Relaxed structures: CdSe/Hg0.125Zn0.5625Cd0.3125Se0.8125Te0.1875 on Zn0.125Cd0.875Se(001)

Each layer is strained to the substrate's lattice, and an alloy is one quasirandom cell.

Bulk Hg0.125Zn0.5625Cd0.3125Se0.8125Te0.1875, strained in its (001) plane (5 Cd, 2 Hg, 13 Se, 3 Te and 9 Zn atoms), relaxed in r2SCAN+rVV10:
32
Lattice="8.5659 0 0 0 8.5659 0 0 0 11.5307" pbc="T T T"
Zn 0.144 0.04 0.572
Zn 4.15 0.032 0.556
Cd 4.259 4.239 0.619
Hg 0.084 4.219 0.682
Te 6.411 8.551 1.908
Se 2.172 0.12 2.038
Se 6.412 4.322 2.138
Se 2.213 4.186 2.27
Zn 2.258 2.099 3.543
Cd 6.277 2.162 3.638
Cd 2.187 6.49 3.585
Cd 6.387 6.435 3.734
Te 0.123 2.064 5.035
Se 4.117 2.153 5.172
Se 0.051 6.496 5.162
Se 4.236 6.396 5.286
Zn 4.141 0.02 6.484
Zn 0.153 8.504 6.533
Zn 4.201 4.252 6.603
Cd 0.024 4.321 6.668
Te 6.422 0.107 7.81
Se 6.28 4.169 7.991
Se 2.157 8.548 7.962
Se 2.248 4.29 8.112
Zn 2.152 2.1 9.312
Zn 2.166 6.46 9.339
Zn 6.403 2.165 9.41
Hg 6.406 6.436 9.434
Se 0.032 2.049 10.638
Se 4.246 2.041 10.665
Se 0.171 6.509 10.784
Se 4.108 6.514 10.809

A superlattice of the two layers (33 Cd, 3 Hg, 43 Se, 5 Te and 12 Zn atoms), relaxed in r2SCAN:
96
Lattice="8.5659 0 0 0 8.5659 0 0 0 35.8992" pbc="T T T"
Cd 4.259 0.011 0.796
Cd 4.23 4.255 0.758
Cd 0.037 4.335 0.884
Cd 0.007 8.494 0.913
Se 6.383 4.281 2.319
Se 2.173 4.295 2.414
Se 2.169 8.549 2.411
Se 6.384 8.563 2.367
Cd 2.145 2.137 3.928
Cd 6.421 2.156 3.89
Cd 6.396 6.406 3.891
Cd 2.169 6.424 3.965
Se 8.556 2.14 5.443
Se 8.546 6.427 5.437
Se 4.295 2.14 5.456
Se 4.304 6.427 5.494
Cd 4.292 0.014 7.016
Cd 0.003 4.287 6.98
Cd 4.291 4.27 7.004
Cd 0.002 8.564 6.99
Se 2.14 0.007 8.545
Se 6.437 0.007 8.548
Se 2.141 4.282 8.526
Se 6.437 4.283 8.529
Cd 2.152 2.155 10.086
Cd 6.432 2.153 10.078
Cd 2.153 6.418 10.074
Cd 6.433 6.42 10.069
Se 0.003 2.171 11.618
Se 4.298 2.172 11.627
Se 0.006 6.407 11.609
Se 4.297 6.407 11.615
Cd 0.003 0.004 13.109
Cd 4.307 0.001 13.124
Cd 4.325 4.295 13.204
Cd 8.547 4.292 13.188
Se 2.148 0.009 14.63
Se 2.146 4.292 14.701
Se 6.445 8.56 14.665
Se 6.445 4.308 14.79
Cd 2.147 2.127 16.194
Cd 6.448 2.098 16.247
Cd 2.123 6.458 16.192
Cd 6.465 6.491 16.305
Se 4.275 2.059 17.744
Se 4.248 6.544 17.746
Se 0.04 2.032 17.776
Se 0.061 6.542 17.83
Zn 4.194 0.019 19.106
Zn 0.141 0.03 19.196
Cd 4.3 4.305 19.153
Hg 0.034 4.257 19.264
Te 6.409 8.554 20.51
Se 2.206 0.09 20.582
Se 6.395 4.33 20.734
Se 2.223 4.198 20.766
Zn 2.263 2.108 22.04
Cd 2.187 6.47 22.132
Cd 6.267 2.168 22.218
Cd 6.377 6.441 22.317
Te 0.141 2.058 23.552
Se 4.093 2.156 23.705
Se 0.055 6.478 23.704
Se 4.22 6.387 23.835
Zn 4.131 0.019 25.005
Zn 0.153 8.496 25.046
Zn 4.196 4.244 25.134
Cd 0.024 4.3 25.198
Te 6.415 0.1 26.31
Se 6.272 4.165 26.504
Se 2.151 8.542 26.473
Se 2.247 4.284 26.633
Zn 2.146 2.091 27.812
Zn 2.157 6.458 27.847
Zn 6.375 2.155 27.902
Hg 6.386 6.436 27.944
Se 0.018 2.04 29.104
Se 4.229 2.026 29.166
Se 0.161 6.498 29.266
Se 4.092 6.515 29.319
Zn 0.137 0.036 30.558
Zn 4.143 0.03 30.604
Cd 4.212 4.226 30.638
Hg 0.092 4.195 30.68
Te 6.428 8.549 31.903
Se 2.136 0.129 32.047
Se 6.404 4.31 32.089
Se 2.181 4.177 32.303
Zn 2.199 2.086 33.575
Cd 6.317 2.175 33.603
Cd 2.133 6.508 33.589
Cd 6.436 6.407 33.682
Te 0.086 2.117 35.111
Se 4.14 2.114 35.086
Se 0.026 6.427 35.186
Se 4.259 6.432 35.164
